Relaxed surfaces of MgRh6SiAs3 (P-6m2)

Miller indices refer to the conventional cell with roughly a = 7.3 Å, c = 3.6 Å. A slab's termination, or an adsorbate's site, needn't be the most stable one. Unless it was free, the lattice is the bulk crystal's, which may come from another functional.

A (20-21) slab (15 As, 5 Mg, 30 Rh and 5 Si atoms), relaxed in r2SCAN with the first 16 atoms held:
55
Lattice="7.2176 0 0 3.6088 9.5577 0 0 0 25.1665" pbc="T T F"
As 2.019 2.13 10.623
As 5.199 2.13 10.623
As 3.609 6.666 10.904
Si 7.218 8.195 11.899
Rh 7.218 5.73 11.986
Rh 2.155 0.554 12.446
Rh 5.063 0.554 12.446
Rh 3.609 3.008 12.371
Mg 7.218 2.735 12.687
Rh 5.052 7.377 12.845
Rh 9.384 7.377 12.845
As 2.019 4.865 12.987
As 5.199 4.865 12.987
As 3.609 9.401 13.268
Si 3.609 1.372 14.263
Rh 7.218 8.465 14.351
Si 7.218 2.677 7.401
Rh 7.218 0.262 7.576
Rh 5.841 4.654 7.822
Rh 8.594 4.654 7.822
Rh 7.218 7.074 7.762
Mg 3.609 6.895 8.043
As 5.731 8.972 8.105
As 8.704 8.972 8.105
Rh 2.154 1.921 8.236
Rh 5.064 1.921 8.236
As 3.609 3.927 8.38
Si 7.218 5.493 9.572
Rh 7.218 3.076 9.756
Rh 3.609 0.248 10.019
Rh 5.754 7.398 10.067
Rh 8.681 7.398 10.067
Mg 3.609 9.544 10.236
Rh 2.2 4.649 10.504
Rh 5.017 4.649 10.504
Rh 3.609 5.718 14.731
Rh 2.156 3.277 14.788
Rh 5.062 3.277 14.788
Rh 1.439 0.55 15.204
Rh 5.779 0.55 15.204
Mg 7.218 5.403 15.26
As 5.186 7.589 15.368
As 9.249 7.589 15.368
As 7.218 2.509 15.658
Rh 3.609 1.603 16.673
Si 3.609 4.128 16.677
Rh 3.609 8.534 17.037
Rh 5.182 5.989 17.103
Rh 9.253 5.989 17.103
Mg 7.218 8.2 17.287
Rh 1.441 3.235 17.455
Rh 5.777 3.235 17.455
As 1.583 0.798 17.744
As 5.634 0.798 17.744
As 7.218 5.15 18.13

A (10-11) slab (12 As, 4 Mg, 24 Rh and 4 Si atoms), relaxed in r2SCAN with the first 16 atoms held:
44
Lattice="7.2176 0 0 3.6088 7.2208 0 0 0 26.6692" pbc="T T F"
As 2.019 3.724 11.49
As 5.199 3.724 11.49
Si 3.609 0.006 11.552
Rh 5.052 6.145 12.178
Rh 9.384 6.145 12.178
Rh 2.155 1.638 12.696
Rh 5.063 1.638 12.696
As 7.218 0.697 13.24
Rh 3.609 3.981 13.429
Mg 7.218 3.62 13.638
Rh 7.218 6.679 13.957
As 5.199 5.534 14.619
As 9.236 5.534 14.619
Si 3.609 1.816 14.681
Rh 1.443 0.734 15.307
Rh 5.775 0.734 15.307
Rh 3.609 0.297 7.336
Mg 7.218 0.206 7.806
Rh 7.218 2.952 8.028
As 2.143 1.986 8.228
As 5.075 1.986 8.228
Si 7.218 5.356 8.46
Rh 2.176 4.349 9.111
Rh 5.042 4.349 9.111
Rh 5.755 7.062 9.577
Rh 8.68 7.062 9.577
As 3.609 6.059 10.127
Rh 3.609 2.158 10.295
Mg 7.218 1.842 10.492
Rh 7.218 4.872 10.858
Rh 2.158 3.473 15.848
Rh 5.06 3.473 15.848
As 7.218 2.457 16.373
Rh 3.609 5.854 16.58
Mg 7.218 5.471 16.718
Rh 3.609 1.236 17.016
As 1.598 0.095 17.799
As 5.62 0.095 17.799
Si 3.609 3.614 17.897
Rh 1.437 2.392 18.326
Rh 5.781 2.392 18.326
Rh 5.379 5.101 18.604
Rh 9.056 5.101 18.604
As 7.218 3.882 19.537

A (10-10) slab (6 As, 2 Mg, 12 Rh and 2 Si atoms), relaxed in r2SCAN with the first 8 atoms held:
22
Lattice="3.6152 0 0 0 7.2176 0 0 0 26.4238" pbc="T T F"
Rh 1.808 3.609 10.932
As 1.808 1.59 12.255
As 1.808 5.627 12.255
Rh 0 0 13.003
Mg 0 3.609 13.421
Rh 1.808 1.454 14.665
Rh 1.808 5.764 14.665
Si 0 0 15.504
Mg 0 0 7.475
Rh 1.808 2.143 8.474
Rh 1.808 5.074 8.474
Si 0 3.609 9.146
As 1.808 0 9.573
Rh 0 1.455 10.534
Rh 0 5.762 10.534
As 1.808 3.609 15.775
Rh 0 2.162 16.736
Rh 0 5.055 16.736
Rh 1.808 0 17.16
As 1.808 1.983 18.545
As 1.808 5.235 18.545
Rh 0 3.609 19.046

A (11-21) slab (15 As, 5 Mg, 30 Rh and 5 Si atoms), relaxed in r2SCAN with the first 22 atoms held:
55
Lattice="8.0724 0 0 -1.6076 7.9107 0 0 0 26.3374" pbc="T T F"
Rh 4.048 6.919 11.009
As 5.853 5.32 11.105
Si 6.465 1.326 11.257
Mg 3.238 3.962 11.257
Rh -1.279 7.654 11.257
As 2.429 1.13 11.409
Rh 0.502 2.58 11.505
Rh 0.012 5.283 12.278
Rh 5.975 3.378 12.534
As 2.243 6.428 12.534
Rh 4.528 0.932 12.79
Rh 7.274 0.99 13.563
As -0.601 7.301 13.66
Rh 1.948 1.724 13.811
Si 0.012 3.307 13.811
Mg 4.857 5.944 13.811
As 4.048 3.111 13.963
Rh 2.121 4.561 14.059
Rh 1.631 7.264 14.832
As 5.47 0.498 15.088
Rh -0.479 5.36 15.088
Rh 6.147 2.913 15.344
Rh 4.839 1.383 7.372
As 7.009 2.588 7.429
Rh 1.246 7.429 7.637
Rh -0.215 4.844 7.885
As 4.288 3.406 8.442
Mg 1.724 1.985 8.478
Rh 2.497 4.916 8.643
As -0.814 7.069 8.744
Si 3.304 7.219 8.712
Rh 5.217 5.677 8.765
Rh 6.979 0.642 8.953
Rh 6.448 3.283 9.762
Rh 4.343 1.42 10.001
As 0.625 4.434 10.015
Rh 1.276 6.875 10.289
Rh 0.815 2.987 16.092
As 2.643 1.349 16.243
Rh 3.567 3.663 16.334
Si 1.612 5.297 16.372
Mg -1.549 7.882 16.434
As 5.673 5.013 16.512
Rh 3.745 6.51 16.51
Rh 4.875 1.386 17.474
As 7.106 2.545 17.742
Rh 1.182 7.346 17.748
Rh -0.265 4.859 17.892
Rh 2.454 4.998 18.548
Mg 1.586 2.117 18.698
Si 3.446 7.243 18.748
As 4.191 3.381 18.817
Rh 5.198 5.603 18.772
Rh 7.187 0.48 18.879
As -0.736 6.859 19.152

A (30-31) slab (18 As, 6 Mg, 36 Rh and 6 Si atoms), relaxed in r2SCAN with the first 28 atoms held:
66
Lattice="7.2176 0 0 3.6088 12.518 0 0 0 25.0641" pbc="T T F"
As 2.019 2.148 10.673
As 5.199 2.148 10.673
Mg 0 0 10.78
Si 7.218 8.345 10.78
Rh 5.764 10.331 10.956
Rh 8.671 10.331 10.956
Rh 7.218 5.941 11.332
Rh 5.052 7.721 11.864
Rh 9.384 7.721 11.864
As 3.609 9.788 11.897
Rh 3.609 3.341 12.224
As 2.019 5.28 12.479
As 5.199 5.28 12.479
Mg 7.218 3.132 12.586
Si 7.218 11.478 12.586
Rh 2.155 0.945 12.761
Rh 5.063 0.945 12.761
Rh 7.218 9.073 13.137
As 7.218 0.402 13.702
Rh 5.052 10.853 13.669
Rh 9.384 10.853 13.669
Rh 3.609 6.473 14.029
As 5.199 8.413 14.284
As 9.236 8.413 14.284
Si 3.609 2.092 14.391
Mg 7.218 6.265 14.391
Rh 2.155 4.077 14.566
Rh 5.063 4.077 14.566
Si 7.218 2.068 7.428
Rh 1.393 4.084 7.512
Rh 5.824 4.084 7.512
Mg 3.609 6.09 7.506
Rh 3.609 12.251 8.09
As 3.609 3.431 8.179
Rh 2.151 1.469 8.365
Rh 5.067 1.469 8.365
Rh 7.218 9.574 8.733
As 5.736 11.515 8.741
As 8.699 11.515 8.741
Mg 3.609 9.468 8.922
Si 7.218 5.313 8.952
Rh 5.763 7.189 9.148
Rh 8.672 7.189 9.148
Rh 7.218 2.916 9.663
Rh 2.211 4.588 10.111
Rh 5.006 4.588 10.111
As 3.609 6.699 10.114
Rh 3.609 0.186 10.459
Rh 7.218 12.14 14.967
Rh 1.46 1.455 15.445
Rh 5.757 1.455 15.445
As 7.218 3.481 15.55
Rh 3.609 9.622 15.774
Mg 7.218 9.284 16.121
Si 3.609 5.285 16.247
As 5.2 11.504 16.162
As 9.235 11.504 16.162
Rh 5.18 7.193 16.293
Rh 9.255 7.193 16.293
Rh 3.609 2.857 16.684
Rh 1.436 4.566 17.176
Rh 5.781 4.566 17.176
As 7.218 6.559 17.42
Rh 7.218 0.365 17.467
As 1.604 2.229 17.842
As 5.614 2.229 17.842
